Relaxed surfaces of TaBeB (P-6m2)

Miller indices refer to the conventional cell with roughly a = 3.2 Å, c = 3.2 Å. A slab's termination, or an adsorbate's site, needn't be the most stable one. Unless it was free, the lattice is the bulk crystal's, which may come from another functional.

A (10-11) slab (7 B, 7 Be and 7 Ta atoms), relaxed in r2SCAN with the first 9 atoms held:
21
Lattice="3.2461 0 0 1.623 4.2933 0 0 0 28.3566" pbc="T T F"
Be 3.246 1.224 11.699
Ta 1.623 3.064 12.054
B 1.623 0.611 12.408
Be 3.246 3.677 13.824
Ta 3.246 1.223 14.178
B 1.623 3.063 14.532
Be 1.623 1.836 15.949
Ta 3.246 3.676 16.303
B 3.246 1.223 16.657
Be 1.623 0.669 7.337
Ta 3.246 2.426 7.945
B 1.623 4.27 8.063
Be 1.623 3.083 9.578
Ta 1.623 0.624 9.91
B 3.246 2.453 10.278
Be 1.623 4.292 18.071
Ta 1.623 1.838 18.434
B 3.246 3.673 18.82
Be 3.246 2.484 20.404
Ta 3.246 0.088 20.47
B 1.623 1.671 20.809

A (0001) slab (5 B, 5 Be and 5 Ta atoms), relaxed in r2SCAN with the first 6 atoms held:
15
Lattice="3.2461 0 0 -1.623 2.8112 0 0 0 29.5019" pbc="T T F"
B 1.623 0.937 12.317
Be 0 1.874 12.317
Ta 0 0 13.94
B 1.623 0.937 15.562
Be 0 1.874 15.562
Ta 0 0 17.185
Ta 0 0 7.515
B 1.623 0.937 9.032
Be 0 1.874 9.063
Ta 0 0 10.692
B 1.623 0.937 18.763
Be 0 1.874 18.819
Ta 0 0 20.501
B 1.623 0.937 21.757
Be 0 1.874 22.17

A (11-22) slab (10 B, 10 Be and 10 Ta atoms), relaxed in r2SCAN:
30
Lattice="4.5898 0 0 0 5.6224 0 0 0 25.2271" pbc="T T F"
Be 2.285 0.972 7.374
B 2.428 4.741 7.505
Ta 4.497 5.605 7.593
Be 1.162 3.719 8.429
B 1.111 1.833 8.574
Ta 3.447 2.805 8.626
B 0.026 4.67 9.717
Ta 2.29 0.008 9.763
Be 4.589 0.927 9.779
Ta 1.159 2.815 10.849
B 3.434 1.88 10.89
Be 3.448 3.754 10.88
Be 2.288 0.938 12.048
B 2.303 4.689 12.044
Ta 4.575 0 12.064
B 1.135 1.878 13.183
Ta 3.453 2.811 13.163
Be 1.15 3.749 13.179
Be 4.58 0.943 14.347
B 0.005 4.691 14.337
Ta 2.279 0.004 14.378
Be 3.439 3.738 15.448
B 3.412 1.859 15.51
Ta 1.149 2.819 15.464
Ta 4.581 5.616 16.601
B 2.327 4.644 16.653
Be 2.277 0.908 16.798
Ta 3.532 2.794 17.634
B 1.01 1.93 17.722
Be 1.153 3.783 17.853

A (11-21) slab (20 B, 20 Be and 20 Ta atoms), relaxed in r2SCAN:
60
Lattice="5.6224 0 0 0 7.2563 0 0 0 29.4159" pbc="T T F"
Be 3.642 2.914 7.418
Be 3.092 0.854 7.512
Ta 5.526 1.425 8.309
Ta 2.944 5.247 8.361
Be 1.033 3.674 8.722
B 4.735 3.663 8.822
B 1.949 0.051 8.861
B 3.846 0.011 9.017
Ta 0.067 5.826 9.637
Ta 2.87 2.189 9.703
B 1.942 4.364 10.315
Be 0.994 0.729 10.356
B 4.725 0.722 10.37
Be 3.82 4.342 10.368
Ta 0.066 2.902 11.037
Ta 2.871 6.528 11.079
B 1.933 1.455 11.805
Be 3.811 1.452 11.832
Be 1.004 5.076 11.793
B 4.758 5.087 11.801
Ta 2.873 3.632 12.53
Ta 0.066 7.251 12.532
Be 0.998 2.182 13.251
B 4.752 2.183 13.261
B 1.936 5.804 13.261
Be 3.811 5.805 13.261
Ta 2.872 0.725 13.987
Ta 0.065 4.352 13.973
B 1.933 2.905 14.706
Be 3.81 2.909 14.706
Be 0.999 6.53 14.71
B 4.744 6.534 14.71
Ta 0.06 1.457 15.429
Ta 2.876 5.087 15.443
B 1.94 0 16.155
Be 3.81 0.001 16.165
Be 1 3.634 16.155
B 4.747 3.635 16.155
Ta 2.877 2.187 16.884
Ta 0.062 5.806 16.885
Be 1 0.731 17.584
B 4.745 0.728 17.611
B 1.947 4.352 17.615
Be 3.815 4.363 17.623
Ta 0.06 2.911 18.337
Ta 2.877 6.537 18.379
B 1.914 1.46 19.046
Be 1.008 5.096 19.048
Be 3.805 1.454 19.06
B 4.753 5.075 19.101
Ta 0.059 7.25 19.713
Ta 2.878 3.613 19.778
B 1.034 2.172 20.399
B 4.761 2.131 20.554
B 1.923 5.776 20.594
Be 3.844 5.764 20.694
Ta 2.715 0.757 21.107
Ta 0.133 4.191 21.055
Be 0.281 1.329 21.903
Be 0.831 6.525 21.998
